Relaxed surfaces of MoWSe2S2 (Pm)

Miller indices refer to the conventional cell with roughly a = 5.6 Å, b = 3.2 Å, c = 6.6 Å, beta = 106.5°. A slab's termination, or an adsorbate's site, needn't be the most stable one. Unless it was free, the lattice is the bulk crystal's, which may come from another functional.

A (001) slab (2 Mo, 4 S, 4 Se and 2 W atoms), relaxed in r2SCAN+rVV10 with the first 4 atoms held:
12
Lattice="3.2388 0 0 0 5.6108 0 0 0 24.3211" pbc="T T F"
S 1.619 0.937 10.591
S 0 3.735 10.589
Se 0 1.869 13.735
Se 1.619 4.675 13.73
Se 1.619 0.934 7.37
Se 0 3.738 7.375
Mo 0 0.005 9.062
W 1.619 2.796 9.07
W 1.619 0.927 15.429
Mo 0 3.746 15.422
S 0 1.865 16.949
S 1.619 4.678 16.951

A (010) slab (10 Mo, 20 S, 20 Se and 10 W atoms), relaxed in r2SCAN+rVV10:
60
Lattice="7.3785 0 0 1.6891 9.6724 0 0 0 30.9341" pbc="T T F"
S 6.42 2.248 6.731
Se 3.806 6.607 7.033
Mo 7.288 0.513 7.818
Se 3.719 3.088 8.835
Se 8.07 8.121 8.774
S 1.846 0.134 9.044
W 3.159 7.434 9.018
W 6.143 2.286 9.134
S 6.469 4.685 9.094
Se 2.169 5.584 10.36
Mo 4.603 4.734 10.526
Se 4.938 0.691 10.591
S 4.906 7.196 10.561
Mo 9.058 9.649 10.686
S 0.43 2.356 10.782
Se 3.511 3.122 12.15
W 3.055 7.203 12.177
Se 8.025 7.922 12.191
W 5.905 2.347 12.278
S 6.27 4.717 12.268
S 3.442 9.56 12.304
Mo 4.453 4.743 13.83
Se 2.047 5.509 13.769
S 4.813 7.131 13.825
Se 4.885 0.66 13.864
S 7.667 2.286 13.914
Mo 8.987 9.565 13.867
W 3.021 7.156 15.437
W 5.865 2.319 15.497
Se 3.456 3.072 15.452
S 6.234 4.691 15.454
Se 7.989 7.908 15.482
S 3.389 9.527 15.48
S 4.823 7.123 17.02
S 7.657 2.295 17.11
Mo 4.454 4.729 17.067
Se 2.04 5.496 17.07
Mo 8.986 9.579 17.104
Se 4.892 0.673 17.165
S 6.287 4.723 18.63
Se 3.491 3.086 18.743
W 3.06 7.183 18.656
S 3.426 9.554 18.666
W 5.9 2.367 18.757
Se 8.045 7.958 18.784
Mo 4.524 4.812 20.248
S 4.964 7.192 20.152
Se 2.093 5.527 20.343
S 7.75 2.36 20.373
Mo 1.758 9.57 20.408
Se 5.013 0.748 20.574
W 3.299 7.123 21.8
S 3.624 9.521 21.841
W 6.004 2.598 21.916
S 6.38 4.97 21.89
Se 8.253 7.924 22.099
Se 3.536 3.284 22.16
Mo 4.444 5.349 23.116
Se 6.651 1.77 23.901
S 3.575 7.085 24.203

A (102) slab (5 Mo, 10 S, 10 Se and 5 W atoms), relaxed in r2SCAN+rVV10 with the first 12 atoms held:
30
Lattice="3.2388 0 0 0 14.5545 0 0 0 28.6663" pbc="T T F"
W 1.619 2.513 12.165
Se 1.619 6.628 12.273
S 1.619 0.177 12.721
Mo 0 5.052 13.392
Se 0 9.149 13.503
S 0 2.694 13.941
W 1.619 7.56 14.617
Se 1.619 11.675 14.725
S 1.619 5.224 15.172
Mo 0 10.098 15.843
Se 0 14.195 15.955
S 0 7.741 16.393
Se 1.619 10.86 7.451
Se 0 13.527 8.618
Mo 0 9.512 8.771
Se 1.619 1.567 9.818
W 1.619 11.966 9.786
S 1.619 9.678 10.484
Mo 0 14.552 10.941
Se 0 4.101 11.053
S 0 12.223 11.538
W 1.619 12.601 17.062
Se 1.619 2.207 17.23
S 1.619 10.266 17.625
Mo 0 0.573 18.297
Se 0 4.731 18.746
S 0 12.768 18.835
W 1.619 2.994 19.612
S 1.619 0.664 20.084
S 0 3.203 21.342

A (10-2) slab (5 Mo, 10 S, 10 Se and 5 W atoms), relaxed in r2SCAN+rVV10 with the first 12 atoms held:
30
Lattice="3.2388 0 0 0 11.3093 0 0 0 30.0226" pbc="T T F"
S 0 9.395 12.1
W 1.619 11.025 12.828
Se 1.619 2.212 13.187
S 1.619 7.067 13.68
Mo 0 8.697 14.418
Se 0 11.2 14.76
S 0 4.755 15.255
W 1.619 6.385 15.983
Se 1.619 8.882 16.342
S 1.619 2.428 16.836
Mo 0 4.058 17.573
Se 0 6.56 17.915
Se 0 8.261 6.543
S 1.619 4.856 7.249
Mo 0 6.448 7.97
S 0 2.652 8.943
W 1.619 4.298 9.632
Se 1.619 6.884 9.83
S 1.619 0.38 10.528
Mo 0 2.014 11.263
Se 0 4.532 11.554
S 0 0.149 18.369
W 1.619 1.747 19.144
Se 1.619 4.24 19.502
S 1.619 9.076 19.748
Mo 0 10.689 20.663
Se 0 1.863 21.092
W 1.619 8.357 21.875
S 0 6.695 22.007
Se 1.619 10.668 22.655
